Relaxed structures: P63mc BeO(10-10) on Fm-3m Mg2Si(111)

3 cells of BeO(10-10) on 2 of Mg2Si(111), with [0001] along [10-1]; the film is strained by +2.4% and −4.0% in the plane and +0.7% along its normal. The learned potential PET-MAD placed the film on the substrate, for up to three pairs of terminations. DFT then relaxed up to 6 Å on each side of the interface, with the rest of the substrate held and the rest of the film rigid, and the same atoms of each slab alone.

The interface (42 Be, 28 Mg, 42 O and 14 Si atoms), relaxed in r2SCAN+rVV10:
126
Lattice="4.4702 0 0 0 7.7426 0 0 0 53.76" pbc="T T F"
Mg 0 2.584 6.746
Mg 2.235 6.455 6.746
Si 0 0.001 7.425
Si 2.235 3.872 7.425
Mg 2.236 1.291 8.415
Mg 0.001 5.162 8.415
Mg 0.001 0.001 10.195
Mg 2.236 3.872 10.195
Si 2.236 1.291 11.127
Si 0.001 5.162 11.127
Mg 0 2.581 12.023
Mg 2.235 6.452 12.023
Mg 2.235 1.29 13.848
Mg 0 5.162 13.848
Si 0 2.581 14.761
Si 2.235 6.452 14.761
Mg 0 0 15.673
Mg 2.235 3.871 15.673
Mg 0 2.581 17.498
Mg 2.235 6.452 17.498
Si 0 0 18.411
Si 2.235 3.871 18.411
Mg 2.235 1.29 19.323
Mg 0 5.162 19.323
Mg 0 0 21.148
Mg 2.235 3.871 21.148
Si 2.235 1.29 22.061
Si 0 5.162 22.061
Mg 0 2.581 22.973
Mg 2.235 6.452 22.973
Mg 2.235 1.29 24.798
Mg 0 5.162 24.798
Si 0.044 2.583 25.723
Si 2.189 6.444 25.702
Mg 2.308 3.876 26.648
Mg 4.39 7.736 26.662
Mg 0.016 2.621 28.441
Mg 2.169 6.41 28.421
Si 4.213 7.715 29.402
Si 2.491 3.898 29.484
Mg 1.888 1.276 30.089
Mg 0.416 5.185 30.465
Be 2.758 3.942 32.121
O 1.349 1.364 32.186
O 1.265 6.487 32.23
O 1.185 3.989 32.254
Be 2.802 6.536 32.339
Be 2.857 1.36 32.478
Be 0.704 0.062 32.883
Be 0.678 2.67 32.893
O 3.46 5.234 32.929
O 3.502 0.06 33.009
O 3.476 2.678 32.951
Be 0.681 5.236 33.035
O 1.249 0.074 34.523
O 1.242 2.65 34.521
Be 2.901 2.675 34.544
Be 2.899 5.227 34.537
Be 2.906 0.066 34.583
O 1.239 5.238 34.568
Be 0.687 1.365 35.31
O 3.474 1.371 35.332
Be 0.682 3.933 35.324
O 3.475 3.949 35.331
Be 0.684 6.535 35.329
O 3.476 6.518 35.337
O 1.24 1.362 36.869
Be 2.912 1.366 36.883
O 1.24 3.943 36.869
Be 2.912 3.947 36.883
O 1.24 6.524 36.869
Be 2.912 6.527 36.883
Be 0.677 0.074 37.669
O 3.475 0.073 37.685
Be 0.677 2.654 37.669
O 3.475 2.654 37.685
Be 0.677 5.235 37.669
O 3.475 5.235 37.685
O 1.24 0.072 39.214
Be 2.912 0.075 39.228
O 1.24 2.652 39.214
Be 2.912 2.656 39.228
O 1.24 5.233 39.214
Be 2.912 5.237 39.228
Be 0.677 1.364 40.014
O 3.475 1.364 40.029
Be 0.677 3.945 40.014
O 3.475 3.945 40.029
Be 0.677 6.526 40.014
O 3.475 6.526 40.029
O 1.24 1.362 41.558
Be 2.912 1.366 41.573
O 1.24 3.943 41.558
Be 2.912 3.947 41.573
O 1.24 6.524 41.558
Be 2.912 6.527 41.573
Be 0.677 0.074 42.359
O 3.475 0.073 42.374
Be 0.677 2.654 42.359
O 3.475 2.654 42.374
Be 0.677 5.235 42.359
O 3.475 5.235 42.374
O 1.243 0.074 43.904
Be 2.924 0.072 43.925
O 1.243 2.655 43.904
Be 2.924 2.653 43.925
O 1.243 5.236 43.904
Be 2.924 5.234 43.925
Be 0.66 1.365 44.656
O 3.482 1.363 44.703
Be 0.66 3.946 44.656
O 3.482 3.944 44.703
Be 0.66 6.527 44.656
O 3.482 6.524 44.703
O 1.245 1.362 46.278
O 1.245 3.943 46.278
O 1.245 6.524 46.278
Be 2.925 1.365 46.353
Be 2.925 3.946 46.353
Be 2.925 6.527 46.353
Be 0.519 0.073 46.774
Be 0.519 2.654 46.774
Be 0.519 5.234 46.774
O 3.508 0.075 47.015
O 3.508 2.656 47.015
O 3.508 5.236 47.015

The strained slab of P63mc BeO(10-10) alone (42 Be and 42 O atoms), relaxed in r2SCAN+rVV10:
84
Lattice="4.4702 0 0 0 7.7426 0 0 0 28" pbc="T T F"
O 1.252 1.34 6.6
O 1.252 3.921 6.6
O 1.252 6.502 6.6
Be 2.731 1.34 6.825
Be 2.732 3.921 6.825
Be 2.731 6.502 6.825
Be 0.667 0.049 7.251
O 3.454 0.05 7.327
Be 0.667 2.63 7.25
O 3.454 2.63 7.327
Be 0.667 5.211 7.251
O 3.454 5.211 7.327
O 1.227 0.049 8.914
O 1.226 2.63 8.914
O 1.227 5.211 8.914
Be 2.876 0.05 8.954
Be 2.876 2.631 8.954
Be 2.876 5.211 8.954
Be 0.672 1.339 9.69
O 3.458 1.34 9.711
Be 0.672 3.92 9.69
O 3.458 3.921 9.71
Be 0.672 6.501 9.69
O 3.458 6.502 9.711
O 1.222 1.338 11.246
O 1.222 3.919 11.246
O 1.222 6.5 11.246
Be 2.895 1.342 11.261
Be 2.895 3.922 11.261
Be 2.895 6.503 11.261
Be 0.66 0.049 12.047
Be 0.66 2.63 12.047
Be 0.66 5.211 12.047
O 3.458 0.049 12.062
O 3.458 2.63 12.062
O 3.458 5.211 12.062
O 1.222 0.047 13.591
Be 2.895 0.051 13.605
O 1.222 2.628 13.591
Be 2.895 2.632 13.605
O 1.222 5.209 13.591
Be 2.895 5.213 13.605
Be 0.66 1.34 14.392
O 3.458 1.34 14.407
Be 0.66 3.921 14.392
O 3.458 3.921 14.407
Be 0.66 6.502 14.392
O 3.458 6.501 14.407
O 1.222 1.338 15.936
O 1.222 3.919 15.936
O 1.222 6.5 15.936
Be 2.895 1.342 15.95
Be 2.895 3.922 15.95
Be 2.895 6.503 15.95
Be 0.66 0.049 16.736
Be 0.66 2.63 16.736
Be 0.66 5.211 16.736
O 3.458 0.049 16.752
O 3.458 2.63 16.752
O 3.458 5.211 16.752
O 1.226 0.05 18.281
Be 2.906 0.048 18.302
O 1.226 2.631 18.281
Be 2.906 2.629 18.302
O 1.226 5.212 18.281
Be 2.906 5.21 18.302
Be 0.643 1.341 19.033
Be 0.643 3.921 19.033
Be 0.643 6.502 19.033
O 3.465 1.338 19.08
O 3.465 3.919 19.08
O 3.465 6.5 19.08
O 1.228 1.338 20.655
Be 2.907 1.341 20.731
O 1.228 3.919 20.655
Be 2.907 3.922 20.731
O 1.228 6.5 20.655
Be 2.907 6.503 20.731
Be 0.502 0.048 21.151
Be 0.502 2.629 21.151
Be 0.502 5.21 21.151
O 3.491 0.05 21.392
O 3.491 2.631 21.392
O 3.491 5.212 21.392
